Relaxed surfaces of PbSn3O8 (P-3m1)

Miller indices refer to the conventional cell with roughly a = 6.5 Å, c = 4.3 Å. A slab's termination, or an adsorbate's site, needn't be the most stable one. Unless it was free, the lattice is the bulk crystal's, which may come from another functional.

A (0001) slab (24 O, 3 Pb and 9 Sn atoms), relaxed in r2SCAN+rVV10:
36
Lattice="6.4635 0 0 -3.2317 5.5975 0 0 0 25.3653" pbc="T T F"
O 0 1.934 7.196
O 3.232 1.866 7.215
O -1.557 4.63 7.196
O 1.557 4.63 7.196
Pb 0 0 8.2
Sn 3.232 0 8.205
Sn -1.615 2.799 8.205
Sn 1.615 2.799 8.205
O 1.673 0.966 9.211
O 4.791 0.966 9.211
O 0 3.732 9.191
O 3.232 3.666 9.211
O 0 1.932 11.675
O 3.232 1.866 11.698
O -1.558 4.631 11.675
O 1.558 4.631 11.675
Pb 0 0 12.683
Sn 3.232 0 12.683
Sn -1.616 2.799 12.683
Sn 1.616 2.799 12.683
O 1.673 0.966 13.69
O 4.79 0.966 13.69
O 0 3.732 13.667
O 3.232 3.665 13.69
O 0 1.932 16.155
O 3.232 1.866 16.175
O -1.559 4.632 16.155
O 1.559 4.632 16.155
Pb 0 0 17.165
Sn 3.232 0 17.16
Sn -1.616 2.799 17.16
Sn 1.616 2.799 17.16
O 1.675 0.967 18.169
O 4.788 0.967 18.169
O 0 3.732 18.15
O 3.232 3.663 18.169

A (0001) slab (40 O, 5 Pb and 15 Sn atoms), relaxed in r2SCAN+rVV10 with the first 20 atoms held:
60
Lattice="6.4635 0 0 -3.2317 5.5975 0 0 0 34.2962" pbc="T T F"
O 1.673 0.966 13.69
O 4.79 0.966 13.69
O 0 3.732 13.666
O 3.232 3.666 13.69
O 0 1.932 16.141
O -1.559 4.632 16.141
O 1.559 4.632 16.141
O 3.232 1.866 16.164
Pb 0 0 17.148
Sn 3.232 0 17.148
Sn -1.616 2.799 17.148
Sn 1.616 2.799 17.148
O 0 3.732 18.132
O 1.673 0.966 18.155
O 4.79 0.966 18.155
O 3.232 3.666 18.155
O 0 1.932 20.606
O 3.232 1.866 20.63
O -1.559 4.632 20.606
O 1.559 4.632 20.606
O 0 1.934 7.196
O 3.232 1.866 7.215
O -1.557 4.63 7.196
O 1.557 4.63 7.196
Pb 0 0 8.2
Sn 3.232 0 8.205
Sn -1.615 2.799 8.205
Sn 1.615 2.799 8.205
O 1.673 0.966 9.211
O 4.791 0.966 9.211
O 0 3.732 9.191
O 3.232 3.666 9.211
O 0 1.932 11.675
O 3.232 1.866 11.698
O -1.558 4.631 11.675
O 1.558 4.631 11.675
Pb 0 0 12.683
Sn 3.232 0 12.683
Sn -1.616 2.799 12.683
Sn 1.616 2.799 12.683
Pb 0 0 21.614
Sn 3.232 0 21.614
Sn -1.616 2.799 21.614
Sn 1.616 2.799 21.614
O 1.673 0.966 22.621
O 4.79 0.966 22.621
O 0 3.732 22.598
O 3.232 3.665 22.621
O 0 1.932 25.085
O 3.232 1.866 25.106
O -1.559 4.632 25.085
O 1.559 4.632 25.085
Pb 0 0 26.096
Sn 3.232 0 26.091
Sn -1.616 2.799 26.091
Sn 1.616 2.799 26.091
O 1.675 0.967 27.1
O 4.788 0.967 27.1
O 0 3.732 27.081
O 3.232 3.663 27.1
